Relaxed point defects in ZnGeIn2N4 (I-42m)

Each is one defect in a periodic cell, named by the atoms that it adds and removes. Nearby atoms may have rearranged, and its site needn't be the most stable one. Unless it was free, the lattice is the bulk crystal's, which may come from another functional.

N in place of one Zn atom (Ge8In16N33Zn7, charge -1), loosely relaxed in r2SCAN:
64
Lattice="-9.5481 0 0 0 -9.5481 0 -4.774 -4.774 9.3954" pbc="T T T"
Ge -2.514 -2.478 0.026
Ge -7.059 -2.377 0.117
N -8.787 -0.259 0.381
N -8.143 -8.529 0.879
N -3.543 -8.22 1.005
N -6.135 -6.099 1.031
N -1.275 -6.055 0.997
N -3.643 -3.655 1.005
N -8.258 -3.482 1.038
N -5.925 -1.286 1.125
N -1.666 -1.557 1.304
In -9.526 -7.285 2.172
In -2.429 -9.501 2.303
In -4.791 -7.132 2.338
In -2.366 -4.768 2.326
In -9.554 -2.277 2.253
In -7.073 -9.613 2.429
In -7.188 -4.779 2.355
In -4.653 -2.408 2.42
N -10.654 -8.421 3.599
N -8.482 -5.963 3.571
N -3.666 -5.877 3.645
N -10.637 -3.651 3.617
N -5.89 -3.67 3.647
N -8.436 -10.665 3.668
N -3.667 -10.571 3.723
N -5.885 -8.378 3.686
Ge -9.57 -4.807 4.632
Zn -2.363 -11.908 4.651
Ge -9.552 -9.526 4.666
Zn -2.405 -7.157 4.675
Zn -7.174 -7.129 4.699
Ge -4.782 -4.779 4.699
Zn -7.161 -2.407 4.697
Ge -4.786 -9.48 4.755
N -10.667 -10.624 5.714
N -5.91 -10.63 5.73
N -8.448 -8.413 5.714
N -10.693 -5.893 5.713
N -8.438 -3.721 5.675
N -3.67 -3.625 5.703
N -3.697 -8.339 5.821
N -5.898 -5.873 5.758
In -9.5 -11.924 6.946
In -4.821 -11.949 7.037
In -11.968 -9.545 7.025
In -7.163 -9.512 7.034
In -9.578 -7.16 7.012
In -11.953 -4.746 7.003
In -7.187 -4.783 7.082
In -4.757 -6.996 7.201
N -6.212 -12.914 8.224
N -10.753 -13.049 8.256
N -13.048 -10.852 8.329
N -8.357 -10.745 8.311
N -10.891 -8.227 8.321
N -8.322 -6.09 8.343
N -6.052 -8.25 8.369
N -12.939 -5.757 8.725
Ge -11.894 -11.985 9.287
Ge -7.222 -11.882 9.325
Zn -9.663 -9.595 9.369
Zn -4.766 -9.544 9.379
Zn -9.534 -4.77 9.376

N in place of one Zn atom (Ge8In16N33Zn7, charge +2, atomic moments summing to 0.8 μB), loosely relaxed in r2SCAN:
64
Lattice="-9.5481 0 0 0 -9.5481 0 -4.774 -4.774 9.3954" pbc="T T T"
Zn -4.832 -4.825 0.026
Ge -2.328 -7.169 0.116
Ge -2.432 -2.433 0.058
Ge -7.175 -2.327 0.111
N -8.438 -8.44 0.737
N -3.466 -8.295 1.04
N -6.122 -6.119 1.015
N -3.597 -3.597 1.014
N -8.301 -3.464 1.041
N -1.22 -6.03 1.059
N -6.033 -1.22 1.058
N -1.426 -1.424 1.179
In -7.219 -9.581 2.343
In -9.578 -7.219 2.341
In -4.784 -7.184 2.333
In -7.186 -4.779 2.332
In -2.385 -9.586 2.371
In -2.385 -4.756 2.371
In -9.591 -2.386 2.375
In -4.754 -2.383 2.368
N -5.943 -8.436 3.619
N -8.435 -5.942 3.618
N -3.675 -5.908 3.623
N -5.905 -3.673 3.62
N -8.452 -10.669 3.675
N -3.691 -10.634 3.701
N -10.666 -8.45 3.672
N -10.64 -3.694 3.704
Zn -11.919 -11.911 4.676
Ge -9.543 -9.543 4.723
Ge -4.82 -9.524 4.709
Zn -7.169 -7.169 4.704
Zn -2.411 -7.163 4.683
Ge -9.522 -4.821 4.708
Ge -4.789 -4.788 4.652
Zn -7.162 -2.412 4.682
N -5.923 -10.669 5.741
N -10.672 -5.92 5.743
N -5.891 -5.885 5.713
N -3.666 -3.659 5.661
N -10.657 -10.652 5.769
N -8.438 -8.433 5.772
N -3.729 -8.361 5.771
N -8.367 -3.724 5.772
In -9.495 -11.952 7.006
In -4.725 -11.921 6.959
In -11.964 -9.498 7.003
In -11.915 -4.711 6.951
In -7.145 -9.537 7.064
In -9.542 -7.147 7.067
In -4.835 -7.076 7.116
In -7.083 -4.838 7.118
N -10.796 -13.059 8.302
N -8.151 -10.942 8.336
N -13.065 -10.8 8.302
N -10.948 -8.159 8.335
N -6.051 -8.264 8.38
N -8.268 -6.055 8.382
N -5.561 -13.327 8.524
N -13.31 -5.56 8.509
N -13.995 -14 9.174
Ge -11.928 -11.928 9.249
Zn -4.765 -9.523 9.371
Zn -9.528 -4.766 9.371

N in place of one Zn atom (Ge8In16N33Zn7, charge +4, atomic moments summing to 0.7 μB), loosely relaxed in r2SCAN:
64
Lattice="-9.5481 0 0 0 -9.5481 0 -4.774 -4.774 9.3954" pbc="T T T"
Zn -4.841 -4.811 0.023
Ge -7.086 -2.39 0.147
Ge -2.447 -7.037 0.159
N -8.45 -8.493 0.717
N -3.479 -8.278 1.028
N -6.128 -6.122 1.022
N -3.58 -3.577 1.026
N -8.289 -3.467 1.034
N -1.234 -6 1.053
N -5.998 -1.23 1.064
N -1.542 -1.538 1.292
In -7.197 -9.595 2.338
In -9.587 -7.21 2.316
In -7.179 -4.794 2.347
In -2.425 -9.513 2.412
In -4.81 -7.171 2.356
In -2.386 -4.743 2.395
In -9.52 -2.419 2.418
In -4.748 -2.385 2.391
N -5.942 -8.446 3.623
N -8.45 -5.944 3.61
N -3.669 -5.906 3.626
N -5.905 -3.67 3.626
N -8.441 -10.654 3.674
N -3.682 -10.637 3.706
N -10.651 -8.438 3.66
N -10.644 -3.68 3.711
Ge -4.794 -4.793 4.647
Zn -11.914 -11.904 4.684
Ge -9.543 -9.539 4.72
Ge -4.817 -9.52 4.712
Zn -7.18 -7.175 4.681
Zn -2.406 -7.159 4.683
Ge -9.518 -4.819 4.707
Zn -7.157 -2.41 4.687
N -5.923 -10.671 5.742
N -10.674 -5.922 5.734
N -5.897 -5.895 5.689
N -3.676 -3.673 5.68
N -10.663 -10.649 5.757
N -8.437 -8.424 5.756
N -3.713 -8.369 5.765
N -8.375 -3.713 5.768
In -4.708 -11.898 6.946
In -11.897 -4.713 6.938
In -9.512 -11.946 6.997
In -11.953 -9.501 7.008
In -7.154 -9.528 7.039
In -9.542 -7.149 7.047
In -4.83 -7.082 7.07
In -7.084 -4.838 7.071
N -10.806 -13.069 8.304
N -8.219 -10.873 8.333
N -13.071 -10.807 8.315
N -10.906 -8.187 8.34
N -6.034 -8.253 8.361
N -8.261 -6.033 8.366
N -5.47 -13.43 8.574
N -13.351 -5.554 8.58
N -13.918 -13.978 9.094
Ge -11.92 -11.926 9.254
Zn -4.761 -9.517 9.364
Ge -7.258 -7.257 9.368
Zn -9.532 -4.764 9.365

N in place of one Ge atom (Ge7In16N33Zn8, charge +1), loosely relaxed in r2SCAN:
64
Lattice="-9.5481 0 0 0 -9.5481 0 -4.774 -4.774 9.3954" pbc="T T T"
Zn -4.815 -9.508 0.014
Zn -9.527 -4.797 0.017
Ge -2.404 -2.39 0.004
N -8.277 -8.262 1.014
N -6.051 -6.035 1.036
N -1.275 -1.259 1.039
N -3.506 -8.248 1.065
N -1.249 -6.114 1.096
N -8.26 -3.484 1.071
N -3.516 -3.5 1.053
N -6.13 -1.23 1.093
In -2.451 -9.587 2.307
In -2.404 -4.805 2.327
In -9.607 -2.437 2.308
In -4.82 -2.388 2.323
In -7.267 -9.513 2.426
In -9.527 -7.256 2.425
In -4.809 -7.158 2.359
In -7.171 -4.796 2.361
N -3.677 -10.674 3.653
N -5.909 -8.452 3.651
N -8.46 -5.901 3.653
N -3.671 -5.894 3.661
N -10.684 -3.665 3.656
N -5.902 -3.659 3.66
N -8.808 -10.489 3.793
N -10.51 -8.796 3.779
N -9.877 -9.868 4.372
Zn -2.473 -2.46 4.591
Ge -4.809 -9.564 4.688
Ge -9.571 -4.8 4.69
Ge -4.766 -4.756 4.714
Zn -7.141 -7.129 4.774
Zn -2.463 -7.124 4.801
Zn -7.129 -2.458 4.806
N -10.505 -10.485 5.432
N -5.916 -10.675 5.726
N -3.698 -8.44 5.722
N -10.689 -5.906 5.725
N -8.453 -3.684 5.725
N -3.647 -3.633 5.744
N -8.302 -8.29 5.791
N -5.855 -5.839 5.769
In -9.503 -11.865 6.956
In -11.882 -9.488 6.961
In -7.187 -9.482 7.02
In -9.491 -7.176 7.022
In -4.778 -11.916 7.054
In -4.809 -7.17 7.074
In -11.927 -4.767 7.051
In -7.184 -4.798 7.077
N -10.798 -12.979 8.288
N -6.052 -13.039 8.347
N -12.995 -10.781 8.292
N -8.265 -10.81 8.343
N -10.822 -8.258 8.346
N -13.049 -6.042 8.344
N -6.022 -8.29 8.424
N -8.309 -6.008 8.427
Ge -11.922 -11.911 9.373
Ge -7.161 -11.936 9.392
Zn -9.552 -9.544 9.378
Ge -11.946 -7.149 9.391
Zn -4.775 -4.766 9.372

N in place of one Ge atom (Ge7In16N33Zn8, charge -1), loosely relaxed in r2SCAN:
64
Lattice="-9.5481 0 0 0 -9.5481 0 -4.774 -4.774 9.3954" pbc="T T T"
Zn -4.807 -9.509 0.026
Zn -9.509 -4.808 0.017
Ge -7.162 -2.36 0.002
Ge -2.397 -2.376 0.008
N -8.251 -8.271 1.036
N -3.502 -8.248 1.042
N -6.038 -6.033 1.038
N -1.286 -1.248 1.046
N -1.22 -6.128 1.103
N -8.249 -3.491 1.057
N -3.507 -3.497 1.056
N -6.126 -1.222 1.11
In -2.393 -9.514 2.345
In -2.399 -4.827 2.314
In -9.603 -2.44 2.293
In -4.804 -2.37 2.329
In -4.787 -7.161 2.352
In -7.153 -4.782 2.357
In -7.264 -9.525 2.481
In -9.496 -7.263 2.453
N -3.667 -10.653 3.629
N -10.681 -3.703 3.618
N -8.822 -10.536 3.708
N -5.876 -8.427 3.666
N -8.432 -5.877 3.664
N -3.653 -5.907 3.672
N -5.892 -3.648 3.668
N -10.448 -8.725 3.842
N -9.919 -9.918 4.314
Zn -2.446 -2.455 4.568
Ge -4.778 -9.555 4.693
Ge -9.563 -4.783 4.689
Ge -4.752 -4.755 4.713
Zn -7.178 -11.947 4.773
Zn -11.953 -7.181 4.794
Zn -7.119 -7.121 4.777
N -10.602 -10.601 5.295
N -5.899 -10.669 5.721
N -10.674 -5.898 5.725
N -8.467 -3.652 5.74
N -3.629 -3.628 5.733
N -3.659 -8.463 5.759
N -8.27 -8.279 5.801
N -5.838 -5.831 5.782
In -4.762 -11.908 7.045
In -9.543 -11.793 6.96
In -11.789 -9.551 6.957
In -7.162 -9.479 7.029
In -9.483 -7.176 7.017
In -4.781 -7.177 7.075
In -11.912 -4.761 7.05
In -7.188 -4.776 7.07
N -10.788 -12.988 8.304
N -6.032 -13.042 8.344
N -12.99 -10.788 8.308
N -8.231 -10.799 8.355
N -6.002 -8.281 8.439
N -10.81 -8.229 8.359
N -13.046 -6.027 8.351
N -8.302 -6.002 8.421
Zn -14.317 -14.309 9.394
Ge -11.916 -11.919 9.382
Ge -7.14 -11.936 9.392
Zn -9.543 -9.536 9.369

N in place of one Ge atom (Ge7In16N33Zn8, charge -3), loosely relaxed in r2SCAN:
64
Lattice="-9.5481 0 0 0 -9.5481 0 -4.774 -4.774 9.3954" pbc="T T T"
Zn -9.529 -9.558 0.03
Ge -7.148 -7.167 0.035
Ge -2.343 -7.145 0.013
Zn -9.524 -4.787 0.022
Ge -7.17 -2.38 -0.001
Ge -2.377 -2.416 0.02
N -3.527 -8.224 1.016
N -8.293 -3.502 1.013
N -6.027 -1.253 0.975
N -8.259 -8.287 1.097
N -1.204 -6.106 1.111
N -6.057 -6.027 1.075
N -3.501 -3.516 1.078
N -1.266 -1.29 1.052
In -2.53 -9.613 2.224
In -2.349 -4.8 2.34
In -4.888 -2.432 2.316
In -7.124 -9.572 2.417
In -4.764 -7.128 2.367
In -7.21 -4.742 2.36
In -9.503 -2.293 2.441
In -9.519 -7.255 2.475
N -8.068 -10.948 3.555
N -3.784 -10.681 3.586
N -10.663 -3.666 3.648
N -10.846 -8.414 3.714
N -5.842 -8.391 3.679
N -8.454 -5.858 3.686
N -3.609 -5.906 3.69
N -5.837 -3.762 3.674
N -10.592 -9.757 4.003
Zn -2.498 -2.478 4.565
Ge -4.782 -9.548 4.727
Ge -9.565 -4.75 4.742
Ge -4.723 -4.801 4.73
Zn -7.083 -2.466 4.748
Zn -11.994 -7.169 4.82
Zn -7.121 -7.125 4.765
N -11.086 -10.307 5.035
N -5.847 -10.678 5.786
N -3.686 -8.471 5.831
N -8.272 -8.242 5.805
N -10.683 -5.872 5.773
N -5.833 -5.843 5.802
N -8.488 -3.644 5.821
N -3.633 -3.648 5.759
In -9.662 -11.716 6.977
In -11.761 -9.614 7.022
In -7.22 -9.535 6.988
In -9.497 -7.17 7.036
In -4.745 -11.921 7.084
In -4.812 -7.202 7.103
In -7.182 -4.761 7.08
In -11.905 -4.745 7.096
N -6.014 -13.058 8.381
N -10.805 -13.039 8.404
N -13.011 -10.819 8.371
N -8.215 -10.819 8.392
N -6.044 -8.325 8.42
N -10.803 -8.24 8.368
N -13.065 -6.037 8.355
N -8.252 -6.025 8.422
Zn -9.536 -9.562 9.37
Zn -9.558 -4.76 9.366

N in place of one Ge atom (Ge7In16N33Zn8, charge +2, atomic moments summing to 0.7 μB), loosely relaxed in r2SCAN:
64
Lattice="-9.5481 0 0 0 -9.5481 0 -4.774 -4.774 9.3954" pbc="T T T"
Zn -4.819 -9.508 0.012
Ge -2.391 -7.176 -0.001
Zn -9.524 -4.805 0.02
Ge -2.402 -2.39 0.012
N -8.282 -8.265 0.999
N -6.057 -6.04 1.027
N -3.517 -3.502 1.047
N -1.275 -1.258 1.048
N -3.511 -8.26 1.061
N -1.26 -6.11 1.086
N -8.27 -3.488 1.069
N -6.121 -1.242 1.08
In -2.452 -9.585 2.314
In -4.812 -7.159 2.344
In -7.173 -4.798 2.349
In -2.403 -4.8 2.326
In -9.6 -2.432 2.316
In -4.815 -2.392 2.324
In -7.26 -9.517 2.388
In -9.534 -7.254 2.395
N -5.925 -8.454 3.641
N -8.466 -5.914 3.644
N -3.678 -5.895 3.649
N -3.676 -10.67 3.658
N -10.68 -3.661 3.659
N -5.904 -3.666 3.65
N -8.788 -10.464 3.811
N -10.497 -8.781 3.804
N -9.882 -9.868 4.37
Zn -2.48 -2.468 4.59
Ge -4.817 -9.562 4.684
Zn -7.092 -7.082 4.691
Ge -9.57 -4.805 4.685
Ge -4.771 -4.762 4.701
Zn -2.488 -7.121 4.791
Zn -7.127 -2.479 4.797
N -10.481 -10.465 5.459
N -5.924 -10.685 5.716
N -3.709 -8.44 5.716
N -10.7 -5.912 5.712
N -8.454 -3.694 5.719
N -3.657 -3.642 5.734
N -5.863 -5.85 5.759
N -8.134 -8.122 5.97
In -9.511 -11.891 6.955
In -4.776 -11.931 7.049
In -11.908 -9.501 6.956
In -11.942 -4.763 7.046
In -7.123 -9.562 7.091
In -4.801 -7.164 7.071
In -9.579 -7.116 7.088
In -7.178 -4.791 7.07
N -10.804 -12.99 8.285
N -6.056 -13.043 8.344
N -13.006 -10.788 8.288
N -8.282 -10.826 8.346
N -10.839 -8.278 8.347
N -13.05 -6.044 8.343
N -6.022 -8.283 8.419
N -8.3 -6.014 8.413
Ge -11.926 -11.914 9.364
Zn -9.558 -9.551 9.386
Ge -11.958 -7.154 9.394
Zn -4.78 -4.769 9.369

N in place of one Ge atom (Ge7In16N33Zn8, charge -2, atomic moments summing to 0.7 μB), loosely relaxed in r2SCAN:
64
Lattice="-9.5481 0 0 0 -9.5481 0 -4.774 -4.774 9.3954" pbc="T T T"
Zn -9.54 -9.544 0.022
Ge -7.144 -7.138 0.004
Zn -9.537 -4.798 0.041
Ge -7.168 -2.373 0.003
Ge -2.378 -2.39 0.025
N -3.522 -8.243 1.023
N -8.29 -3.493 1.022
N -6.018 -1.229 0.956
N -8.246 -8.275 1.057
N -1.227 -6.144 1.121
N -6.047 -6.022 1.054
N -3.497 -3.508 1.063
N -1.268 -1.265 1.069
In -2.484 -9.585 2.301
In -2.352 -4.791 2.338
In -4.855 -2.399 2.305
In -7.134 -9.573 2.396
In -4.766 -7.129 2.358
In -7.211 -4.759 2.352
In -9.504 -2.294 2.449
In -9.545 -7.341 2.509
N -8.133 -10.867 3.589
N -3.751 -10.674 3.619
N -5.828 -3.749 3.635
N -5.854 -8.392 3.653
N -8.477 -5.888 3.654
N -3.604 -5.913 3.68
N -10.682 -3.653 3.658
N -10.783 -8.609 3.916
N -10.516 -9.923 4.24
Zn -2.514 -2.46 4.603
Ge -4.806 -9.542 4.705
Zn -7.132 -7.134 4.749
Ge -9.577 -4.771 4.705
Ge -4.728 -4.799 4.709
Zn -7.061 -2.445 4.693
Zn -11.988 -7.168 4.828
N -10.892 -10.47 5.428
N -8.456 -3.663 5.744
N -5.855 -10.674 5.771
N -3.747 -8.419 5.791
N -8.312 -8.28 5.763
N -10.68 -5.878 5.763
N -5.855 -5.84 5.771
N -3.653 -3.662 5.76
In -9.552 -11.75 6.862
In -11.935 -9.478 7.041
In -7.194 -9.494 6.974
In -9.486 -7.178 7.019
In -4.758 -11.922 7.067
In -4.838 -7.156 7.106
In -11.91 -4.754 7.078
In -7.18 -4.761 7.057
N -10.786 -12.936 8.278
N -13.021 -10.803 8.349
N -8.25 -10.804 8.338
N -6.034 -13.045 8.362
N -6.041 -8.31 8.428
N -10.811 -8.244 8.356
N -13.054 -6.029 8.354
N -8.252 -6.021 8.399
Zn -9.55 -14.272 9.332
Ge -7.15 -11.927 9.39
Zn -9.54 -9.542 9.372

N in place of one In atom (Ge8In15N33Zn8, charge +2), loosely relaxed in r2SCAN:
64
Lattice="-9.5481 0 0 0 -9.5481 0 -4.774 -4.774 9.3954" pbc="T T T"
Zn -0.02 -9.45 0.04
Ge -2.337 -7.139 0.006
Zn -9.558 -4.885 0.042
Ge -7.171 -2.396 0.005
Ge -2.403 -2.394 0.005
N -8.319 -8.267 0.991
N -3.518 -8.25 1.002
N -6.061 -6.088 0.999
N -1.244 -6.081 1.021
N -8.313 -3.522 1.038
N -3.513 -3.499 1.043
N -6.064 -1.286 1.043
N -1.267 -1.261 1.039
In -2.446 -9.546 2.216
In -7.135 -4.793 2.211
In -7.21 -9.473 2.254
In -4.787 -7.167 2.311
In -2.369 -4.853 2.258
In -9.562 -2.391 2.328
In -4.79 -2.396 2.335
N -9.615 -7.133 3.337
N -10.338 -8.07 3.497
N -8.857 -6.23 3.498
N -8.398 -10.671 3.61
N -3.614 -10.637 3.626
N -5.858 -8.486 3.605
N -3.714 -5.853 3.608
N -10.729 -3.653 3.615
N -5.964 -3.707 3.623
Ge -4.76 -9.567 4.671
Ge -4.814 -4.775 4.672
Zn -7.137 -2.409 4.663
Zn -2.437 -2.383 4.669
Ge -9.328 -9.69 4.825
Zn -6.933 -7.373 4.841
Zn -2.635 -6.966 4.844
Ge -9.799 -4.641 4.83
N -5.892 -10.666 5.707
N -10.651 -10.63 5.681
N -3.657 -8.432 5.716
N -5.92 -5.909 5.714
N -8.467 -3.709 5.679
N -3.692 -3.669 5.708
N -8.39 -8.413 5.764
N -10.743 -5.904 5.781
In -4.789 -11.942 7.042
In -11.935 -9.543 7.046
In -7.184 -4.795 7.045
In -9.551 -11.941 7.065
In -7.099 -9.583 7.117
In -9.564 -7.165 7.09
In -4.787 -7.172 7.09
In -12.031 -4.745 7.13
N -6.085 -13.055 8.302
N -10.817 -13.047 8.324
N -13.037 -10.829 8.302
N -8.289 -10.83 8.333
N -10.831 -8.292 8.362
N -6.045 -8.27 8.38
N -13.079 -6.079 8.377
N -8.288 -6.047 8.359
Ge -12.002 -11.977 9.39
Zn -9.535 -9.552 9.372
Zn -9.592 -4.783 9.369

N in place of one In atom (Ge8In15N33Zn8, charge +4), loosely relaxed in r2SCAN:
64
Lattice="-9.5481 0 0 0 -9.5481 0 -4.774 -4.774 9.3954" pbc="T T T"
Zn -0.058 -9.529 0.002
Zn -9.523 -4.827 0.002
Ge -7.171 -2.387 0.012
Ge -2.41 -2.411 0.015
N -8.288 -8.342 0.893
N -1.298 -5.993 0.903
N -3.521 -8.252 1.012
N -6.072 -6.079 1.019
N -8.311 -3.505 1.038
N -6.052 -1.275 1.042
N -1.274 -1.275 1.036
N -3.521 -3.517 1.053
In -2.461 -9.569 2.216
In -7.117 -4.75 2.219
In -7.191 -9.49 2.279
In -4.792 -7.165 2.321
In -2.384 -4.843 2.302
In -9.562 -2.39 2.345
In -4.786 -2.392 2.359
N -9.563 -7.164 3.323
N -10.247 -8.138 3.429
N -8.853 -6.212 3.468
N -8.387 -10.68 3.615
N -3.612 -10.632 3.64
N -5.864 -8.478 3.611
N -3.719 -5.859 3.617
N -5.962 -3.695 3.644
N -10.731 -3.65 3.619
Ge -4.763 -9.563 4.681
Ge -4.817 -4.772 4.684
Zn -7.139 -2.406 4.67
Zn -2.441 -2.377 4.671
Ge -9.305 -9.702 4.836
Ge -9.817 -4.628 4.844
Zn -6.916 -7.388 4.865
Zn -2.672 -6.94 4.881
N -5.897 -10.664 5.709
N -10.642 -10.628 5.688
N -3.666 -8.419 5.726
N -5.919 -5.913 5.725
N -8.482 -3.707 5.697
N -3.688 -3.665 5.712
N -8.381 -8.416 5.77
N -10.751 -5.911 5.776
In -4.793 -11.939 7.034
In -11.93 -9.529 7.029
In -7.193 -4.809 7.038
In -9.558 -11.937 7.063
In -7.102 -9.589 7.115
In -9.563 -7.168 7.082
In -4.795 -7.17 7.097
In -12.03 -4.739 7.123
N -6.078 -13.073 8.307
N -13.044 -10.811 8.296
N -10.828 -13.051 8.354
N -8.297 -10.831 8.353
N -10.838 -8.281 8.368
N -6.042 -8.284 8.396
N -13.087 -6.053 8.392
N -8.29 -6.059 8.371
Ge -7.151 -11.961 9.361
Ge -11.977 -11.919 9.36
Zn -9.547 -9.544 9.379
Zn -9.57 -4.789 9.375

N in place of one In atom (Ge8In15N33Zn8, charge -2), loosely relaxed in r2SCAN:
64
Lattice="-9.5481 0 0 0 -9.5481 0 -4.774 -4.774 9.3954" pbc="T T T"
Zn -4.814 -9.539 0.016
Zn -0.019 -4.855 0.037
Zn -4.805 -4.785 0.007
Ge -7.199 -2.398 0.038
Ge -2.399 -2.36 0.026
N -8.297 -8.317 0.808
N -3.513 -8.273 1.022
N -6.097 -6.066 1.025
N -1.282 -6.071 0.977
N -3.525 -3.488 1.036
N -8.314 -3.535 1.073
N -6.116 -1.245 1.066
N -1.286 -1.235 1.072
In -7.328 -9.377 2.292
In -4.791 -7.166 2.316
In -2.36 -4.853 2.261
In -4.811 -2.367 2.33
In -2.238 -9.34 2.369
In -7.346 -4.962 2.361
In -9.572 -2.389 2.364
N -9.172 -7.474 3.27
N -3.616 -10.596 3.585
N -5.909 -8.44 3.629
N -3.684 -5.876 3.623
N -10.721 -3.689 3.636
N -5.967 -3.733 3.582
N -8.445 -10.63 3.653
N -10.317 -8.068 3.772
N -8.694 -6.251 3.757
Ge -4.778 -9.548 4.642
Zn -7.169 -2.398 4.616
Zn -2.429 -2.378 4.644
Zn -2.409 -7.077 4.692
Ge -9.695 -4.839 4.707
Ge -4.804 -4.773 4.654
Ge -9.458 -9.532 4.774
Zn -7.101 -7.272 4.794
N -8.47 -3.727 5.624
N -5.897 -10.662 5.694
N -10.682 -10.627 5.678
N -3.657 -8.421 5.676
N -5.905 -5.894 5.716
N -3.695 -3.656 5.706
N -10.75 -5.878 5.844
N -8.391 -8.453 5.871
In -9.545 -11.949 6.964
In -4.799 -11.936 7.033
In -11.943 -9.522 7.02
In -4.785 -7.18 7.032
In -7.211 -4.789 7.008
In -7.113 -9.584 7.127
In -9.574 -7.158 7.097
In -12.015 -4.743 7.116
N -6.115 -13.052 8.279
N -10.783 -13.025 8.288
N -13.048 -10.8 8.28
N -8.329 -10.843 8.317
N -10.853 -8.281 8.377
N -6.045 -8.242 8.38
N -13.088 -6.1 8.35
N -8.294 -6.031 8.369
Ge -11.974 -11.955 9.337
Zn -4.826 -14.284 9.364
Ge -7.155 -11.918 9.389

N in place of one In atom (Ge8In15N33Zn8, charge +3, atomic moments summing to 0.7 μB), loosely relaxed in r2SCAN:
64
Lattice="-9.5481 0 0 0 -9.5481 0 -4.774 -4.774 9.3954" pbc="T T T"
Ge -2.342 -7.148 0.005
Ge -7.175 -2.377 0.005
Ge -2.409 -2.396 0.013
Zn -9.564 -4.867 0.058
N -8.239 -8.384 0.875
N -3.528 -8.248 1.002
N -6.068 -6.079 1.017
N -1.223 -6.106 1.029
N -8.318 -3.499 1.036
N -6.064 -1.268 1.048
N -1.28 -1.259 1.046
N -3.513 -3.503 1.056
In -2.433 -9.519 2.231
In -7.096 -4.723 2.196
In -7.173 -9.523 2.328
In -4.784 -7.164 2.319
In -2.36 -4.864 2.266
In -9.572 -2.385 2.336
In -4.766 -2.376 2.347
N -9.619 -7.237 3.309
N -10.323 -8.203 3.426
N -8.828 -6.371 3.469
N -8.41 -10.681 3.631
N -3.607 -10.615 3.634
N -5.86 -8.467 3.621
N -3.72 -5.844 3.609
N -10.732 -3.652 3.613
N -5.957 -3.678 3.635
Zn -2.443 -11.917 4.668
Ge -4.757 -9.556 4.684
Ge -4.818 -4.765 4.675
Zn -7.142 -2.399 4.674
Ge -9.35 -9.678 4.831
Ge -9.816 -4.615 4.847
Zn -6.945 -7.363 4.853
Zn -2.664 -6.945 4.858
N -5.893 -10.654 5.71
N -10.658 -10.629 5.7
N -3.666 -8.413 5.727
N -5.923 -5.899 5.716
N -8.48 -3.702 5.693
N -3.694 -3.658 5.705
N -8.397 -8.41 5.765
N -10.739 -5.913 5.765
In -4.796 -11.934 7.036
In -11.94 -9.521 7.043
In -7.194 -4.796 7.042
In -9.549 -11.926 7.075
In -7.104 -9.576 7.114
In -9.561 -7.162 7.087
In -4.805 -7.166 7.098
In -12.032 -4.741 7.102
N -10.831 -13.054 8.333
N -6.083 -13.059 8.3
N -13.048 -10.812 8.303
N -8.285 -10.824 8.347
N -10.839 -8.273 8.368
N -6.047 -8.272 8.394
N -13.084 -6.048 8.378
N -8.29 -6.049 8.364
Ge -11.951 -11.909 9.336
Zn -4.863 -14.302 9.367
Zn -9.52 -9.53 9.369
Zn -9.565 -4.779 9.378

N in place of one In atom (Ge8In15N33Zn8, charge +1, atomic moments summing to 0.7 μB), loosely relaxed in r2SCAN:
64
Lattice="-9.5481 0 0 0 -9.5481 0 -4.774 -4.774 9.3954" pbc="T T T"
Zn -9.56 -9.488 0.035
Zn -4.799 -4.792 0.019
Ge -7.174 -2.415 0.026
Ge -2.386 -2.376 0.042
N -1.351 -5.937 0.816
N -8.343 -8.233 0.978
N -6.095 -6.071 1.041
N -6.066 -1.276 1.038
N -3.489 -8.262 1.056
N -8.297 -3.532 1.085
N -3.502 -3.515 1.052
N -1.268 -1.244 1.086
In -7.231 -9.46 2.251
In -4.809 -7.171 2.328
In -7.297 -4.924 2.35
In -2.368 -4.837 2.317
In -4.801 -2.398 2.338
In -2.314 -9.442 2.353
In -9.547 -2.382 2.372
N -9.785 -6.999 3.13
N -8.391 -10.643 3.636
N -3.619 -10.626 3.613
N -5.897 -8.467 3.623
N -10.25 -8.149 3.553
N -3.698 -5.877 3.619
N -10.68 -3.703 3.635
N -5.972 -3.734 3.607
N -8.732 -6.316 3.697
Ge -4.779 -9.559 4.662
Zn -7.135 -7.287 4.73
Ge -9.685 -4.806 4.746
Ge -4.814 -4.781 4.67
Zn -7.144 -2.406 4.652
Zn -2.411 -2.388 4.656
Ge -9.367 -9.529 4.751
Zn -2.577 -6.99 4.84
N -10.643 -10.596 5.625
N -5.886 -10.669 5.716
N -3.659 -8.432 5.703
N -5.919 -5.926 5.692
N -8.459 -3.742 5.658
N -3.678 -3.68 5.709
N -10.732 -5.922 5.812
N -8.374 -8.441 5.865
In -9.563 -11.938 6.964
In -4.776 -11.946 7.032
In -11.914 -9.545 7.01
In -7.182 -4.819 7.018
In -7.103 -9.584 7.125
In -9.556 -7.177 7.12
In -4.795 -7.168 7.055
In -11.996 -4.757 7.127
N -6.079 -13.079 8.291
N -10.79 -13.025 8.318
N -8.317 -10.854 8.327
N -13.025 -10.819 8.287
N -10.841 -8.305 8.376
N -6.031 -8.259 8.397
N -13.077 -6.092 8.377
N -8.27 -6.045 8.381
Ge -7.189 -11.989 9.329
Ge -11.985 -11.965 9.383
Zn -14.251 -9.562 9.369
Zn -9.563 -4.778 9.391
